Relaxed structures from a DFT study of gaseous Co(acac)2; name: bis(acetylacetonato)cobalt

They can include metastable forms and fragments. An ion may have rearranged or come apart. Learned potentials proposed many of the starting structures.

The cation of Co(acac)2 (10 C, 1 Co, 14 H and 4 O atoms, charge +1, quintet), relaxed in ωB97X-D3(BJ):
29
pbc="F F F"
Co -0.014 -0.014 0.017
C -3.643 1.862 0.817
C -2.573 1.212 -0.003
O -1.539 0.812 0.661
C -2.699 1.056 -1.39
C -1.726 0.453 -2.197
C -1.91 0.306 -3.676
O -0.615 -0.016 -1.733
H -3.215 2.734 1.336
H -3.981 1.155 1.59
H -4.495 2.178 0.205
H -3.607 1.423 -1.867
H -1.848 -0.761 -3.94
H -1.083 0.819 -4.191
H -2.868 0.717 -4.014
C 1.724 -3.348 1.804
C 1.628 -1.945 1.291
O 0.491 -1.628 0.766
C 2.704 -1.052 1.382
C 2.66 0.27 0.921
C 3.837 1.187 1.045
O 1.616 0.789 0.364
H 1.526 -4.046 0.976
H 0.94 -3.507 2.561
H 2.708 -3.56 2.239
H 3.627 -1.405 1.841
H 4.691 0.697 1.526
H 4.125 1.536 0.041
H 3.54 2.074 1.627

The anion of Co(acac)2 (10 C, 1 Co, 14 H and 4 O atoms, charge -1, triplet), relaxed in ωB97X-D3(BJ):
29
pbc="F F F"
Co 0 -0.001 0.001
C 1.485 -2.675 -3.106
C 1.478 -1.798 -1.858
O 0.385 -1.241 -1.59
C 2.682 -1.685 -1.116
C 2.833 -0.912 0.059
C 4.201 -0.893 0.735
O 1.942 -0.222 0.623
H 0.727 -3.467 -2.992
H 1.193 -2.065 -3.976
H 2.465 -3.138 -3.301
H 3.555 -2.233 -1.478
H 4.561 0.147 0.783
H 4.947 -1.511 0.213
H 4.093 -1.25 1.771
C -4.19 0.922 -0.755
C -2.828 0.925 -0.068
O -1.937 0.236 -0.632
C -2.682 1.683 1.117
C -1.483 1.784 1.868
C -1.495 2.648 3.126
O -0.39 1.226 1.601
H -4.072 1.292 -1.786
H -4.938 1.537 -0.232
H -4.555 -0.116 -0.82
H -3.556 2.229 1.48
H -0.733 3.437 3.026
H -1.212 2.027 3.99
H -2.474 3.113 3.318
